Relaxed structures: Fd-3m Ge(100) on Cmce Ba2PdF6(100)

5 cells of Ge(100) on 2 of Ba2PdF6(100), with [031] along [01-1]; the film is strained by −2.9% and −2.9% in the plane and +2.8% along its normal. The learned potential PET-MAD placed the film on the substrate, for up to three pairs of terminations. DFT then relaxed up to 6 Å on each side of the interface, with the rest of the substrate held and the rest of the film rigid, and the same atoms of each slab alone.

The interface (Ba24F72Ge80H10Pd12), relaxed in r2SCAN+rVV10:
198
Lattice="6.1398 6.141 0 -6.1398 6.141 0 0 0 64" pbc="T T F"
F -1.484 4.646 7.335
F -4.645 7.627 7.331
F 1.495 7.627 7.331
F -1.484 10.786 7.335
Ba 0.006 3.067 8.554
Ba -3.067 6.137 8.553
Ba 3.072 6.137 8.553
Ba 0.006 9.208 8.554
F -1 1 9.9
F -5.137 5.144 9.894
F 1.003 5.144 9.894
F -1 7.141 9.9
F -2.068 4.059 9.964
F -4.054 8.219 9.957
F 2.085 8.219 9.957
F -2.068 10.2 9.964
Pd -3.066 3.067 11.338
Pd -6.138 6.141 11.309
Pd 0.001 6.141 11.309
Pd -3.066 9.209 11.338
F 2.084 2.089 12.723
F -2.084 4.052 12.723
F -5.154 5.159 12.723
F 0.986 5.159 12.723
F -0.986 7.123 12.723
F 5.154 7.123 12.723
F 2.084 8.23 12.723
F -2.084 10.193 12.723
Ba 0 3.071 14.053
Ba -3.07 6.141 14.053
Ba 3.07 6.141 14.053
Ba 0 9.211 14.053
F -1.535 1.568 15.582
F -1.535 4.639 15.582
F 1.535 4.573 15.582
F 4.605 4.639 15.582
F -4.605 7.643 15.582
F 1.535 7.643 15.582
F -1.535 7.709 15.582
F 1.535 10.714 15.582
Ba 0 0 17.112
Ba -3.07 3.07 17.112
Ba 3.07 3.07 17.112
Ba 0 6.141 17.112
F 0.986 2.089 18.441
F -0.986 4.052 18.441
F -4.056 5.159 18.441
F 2.084 5.159 18.441
F -2.084 7.123 18.441
F 4.056 7.123 18.441
F 0.986 8.23 18.441
F -0.986 10.193 18.441
Pd 0 3.071 19.845
Pd -3.07 6.141 19.845
Pd 3.07 6.141 19.845
Pd 0 9.211 19.845
F 0.986 2.089 21.248
F -0.986 4.052 21.248
F -4.056 5.159 21.248
F 2.084 5.159 21.248
F -2.084 7.123 21.248
F 4.056 7.123 21.248
F 0.986 8.23 21.248
F -0.986 10.193 21.248
Ba 0 0 22.578
Ba -3.07 3.07 22.578
Ba 3.07 3.07 22.578
Ba 0 6.141 22.578
F -1.535 1.568 24.107
F -1.535 4.639 24.107
F 1.535 4.573 24.107
F 4.605 4.639 24.107
F -4.605 7.643 24.107
F 1.535 7.643 24.107
F -1.535 7.709 24.107
F 1.535 10.714 24.107
Ba 0 3.071 25.637
Ba -3.07 6.141 25.637
Ba 3.07 6.141 25.637
Ba 0 9.211 25.637
F -2.342 3.763 26.694
F -1.003 7.039 26.91
F -0.85 0.948 26.963
F 1.031 5.106 27.017
F -3.933 8.341 26.963
F 1.85 8.005 27.112
F -1.964 10.307 27.064
F 1.047 11.178 27.117
Pd 2.964 9.116 28.311
Pd 3.146 3.165 28.433
Pd 0.096 6.246 28.36
Pd 0.024 12.246 28.474
F -1.989 4.085 29.449
F -0.957 7.364 29.649
F -0.836 1.219 29.827
F 2.085 2.19 29.814
F 1.312 5.495 29.786
F 4.073 4.074 29.968
F 2.119 8.386 29.983
F 0.759 11.151 30.024
Ba -3.096 6.09 30.644
Ba 0.09 3.492 30.842
Ba 3.357 6.339 31.059
Ba -0.082 9.001 31.401
F -1.027 5.461 31.801
F -2.429 7.744 32.624
F -1.196 11.074 32.626
F 1.434 7.197 32.659
Ge -3.497 4.306 33.684
Ge 1.042 5.584 33.74
Ge -0.224 1.949 33.809
Ge -2.705 6.723 34.231
Ge 5.182 5.752 34.376
Ge -1.871 3.167 35.23
Ge 2.954 5.709 35.342
Ge -0.519 6.714 35.31
Ge 1.7 1.875 35.359
Ge 0.809 10.553 35.366
Ge 2.466 3.759 36.723
Ge 0 8.667 36.697
Ge -1.177 4.911 36.798
Ge 3.584 7.548 36.792
Ge -4.909 6.226 36.926
Ge -0.69 0.717 38.24
Ge 0.658 4.349 38.248
Ge -1.84 9.276 38.194
Ge -3.019 5.579 38.26
Ge 1.772 8.078 38.26
Ge -0.008 2.53 39.685
Ge -3.692 3.758 39.685
Ge 4.904 4.986 39.685
Ge 1.22 6.214 39.685
Ge -2.464 7.442 39.685
Ge 1.834 1.915 41.139
Ge -1.85 3.144 41.139
Ge 3.062 5.6 41.139
Ge -0.622 6.828 41.139
Ge 0.606 10.513 41.139
Ge 2.448 3.758 42.592
Ge -1.236 4.986 42.592
Ge -4.92 6.214 42.592
Ge 3.676 7.442 42.592
Ge -0.008 8.671 42.592
Ge -0.622 0.687 44.045
Ge 0.606 4.372 44.045
Ge -3.078 5.6 44.045
Ge 1.834 8.056 44.045
Ge -1.85 9.285 44.045
Ge -0.008 2.53 45.499
Ge -3.692 3.758 45.499
Ge 4.904 4.986 45.499
Ge 1.22 6.214 45.499
Ge -2.464 7.442 45.499
Ge 1.834 1.915 46.953
Ge -1.85 3.144 46.953
Ge 3.062 5.6 46.953
Ge -0.622 6.828 46.953
Ge 0.606 10.513 46.953
Ge 2.448 3.758 48.406
Ge -1.236 4.986 48.406
Ge -4.92 6.214 48.406
Ge 3.676 7.442 48.406
Ge -0.008 8.671 48.406
Ge -0.622 0.687 49.859
Ge 0.606 4.372 49.859
Ge -3.078 5.6 49.859
Ge 1.834 8.056 49.859
Ge -1.85 9.285 49.859
Ge -0.004 2.528 51.312
Ge -3.688 3.757 51.312
Ge 4.908 4.985 51.312
Ge 1.224 6.213 51.312
Ge -2.46 7.441 51.312
Ge 1.839 1.913 52.765
Ge -1.845 3.142 52.765
Ge 3.067 5.598 52.765
Ge -0.617 6.826 52.765
Ge 0.611 10.511 52.765
Ge 2.454 3.756 54.209
Ge -1.23 4.984 54.209
Ge -4.914 6.212 54.209
Ge 3.682 7.44 54.209
Ge -0.002 8.669 54.209
Ge -0.608 0.706 55.625
Ge 0.62 4.39 55.625
Ge -3.063 5.618 55.625
Ge 1.848 8.075 55.625
Ge -1.836 9.303 55.625
H -0.238 1.843 56.554
H 0.255 3.289 56.599
H -3.429 4.517 56.599
H 0.99 5.527 56.554
H 5.166 5.745 56.599
H -2.694 6.756 56.554
H 1.482 6.974 56.599
H -2.201 8.202 56.599
H 2.218 9.212 56.554
H -1.466 10.44 56.554

The strained slab of Fd-3m Ge(100) alone (Ge80H10), relaxed in r2SCAN+rVV10:
90
Lattice="6.1398 6.141 0 -6.1398 6.141 0 0 0 38.4" pbc="T T F"
Ge -0.179 2.176 7.809
Ge -3.507 4.205 7.786
Ge 0.971 5.451 7.939
Ge 5.221 5.996 8.545
Ge -2.802 6.459 8.617
Ge 1.682 1.898 9.437
Ge -1.877 3.15 9.39
Ge 2.945 5.739 9.395
Ge -0.519 6.726 9.419
Ge 0.738 10.56 9.398
Ge 2.464 3.762 10.812
Ge -0.046 8.696 10.808
Ge -1.203 4.89 10.948
Ge 3.556 7.546 10.93
Ge -4.96 6.225 11.022
Ge -1.862 9.292 12.318
Ge -0.723 0.727 12.367
Ge 0.664 4.364 12.362
Ge -3.059 5.587 12.375
Ge 1.727 8.093 12.375
Ge -0.035 2.539 13.806
Ge -3.719 3.768 13.806
Ge 4.877 4.996 13.806
Ge 1.193 6.224 13.806
Ge -2.491 7.452 13.806
Ge 1.807 1.925 15.26
Ge -1.877 3.154 15.26
Ge 3.035 5.61 15.26
Ge -0.649 6.838 15.26
Ge 0.579 10.523 15.26
Ge 2.421 3.768 16.713
Ge -1.263 4.996 16.713
Ge -4.947 6.224 16.713
Ge 3.649 7.452 16.713
Ge -0.035 8.681 16.713
Ge -0.649 0.697 18.167
Ge 0.579 4.382 18.167
Ge -3.105 5.61 18.167
Ge 1.807 8.066 18.167
Ge -1.877 9.295 18.167
Ge -0.035 2.539 19.62
Ge -3.719 3.768 19.62
Ge 4.877 4.996 19.62
Ge 1.193 6.224 19.62
Ge -2.491 7.452 19.62
Ge 1.807 1.925 21.074
Ge -1.877 3.154 21.074
Ge 3.035 5.61 21.074
Ge -0.649 6.838 21.074
Ge 0.579 10.523 21.074
Ge 2.421 3.768 22.527
Ge -1.263 4.996 22.527
Ge -4.947 6.224 22.527
Ge 3.649 7.452 22.527
Ge -0.035 8.681 22.527
Ge -0.649 0.697 23.981
Ge 0.579 4.382 23.981
Ge -3.105 5.61 23.981
Ge 1.807 8.066 23.981
Ge -1.877 9.295 23.981
Ge -0.031 2.538 25.433
Ge -3.715 3.767 25.433
Ge 4.881 4.995 25.433
Ge 1.197 6.223 25.433
Ge -2.487 7.451 25.433
Ge 1.811 1.923 26.886
Ge -1.872 3.152 26.886
Ge 3.039 5.608 26.886
Ge -0.644 6.836 26.886
Ge 0.583 10.521 26.886
Ge 2.427 3.766 28.331
Ge -1.257 4.994 28.331
Ge -4.941 6.222 28.331
Ge 3.655 7.45 28.331
Ge -0.029 8.679 28.331
Ge -0.635 0.716 29.746
Ge 0.593 4.4 29.746
Ge -3.091 5.628 29.746
Ge 1.821 8.085 29.746
Ge -1.863 9.313 29.746
H -0.266 1.853 30.676
H 0.227 3.299 30.72
H -3.457 4.527 30.72
H 0.962 5.537 30.676
H 5.139 5.755 30.72
H -2.721 6.766 30.676
H 1.455 6.984 30.72
H -2.229 8.212 30.72
H 2.19 9.222 30.676
H -1.494 10.45 30.676
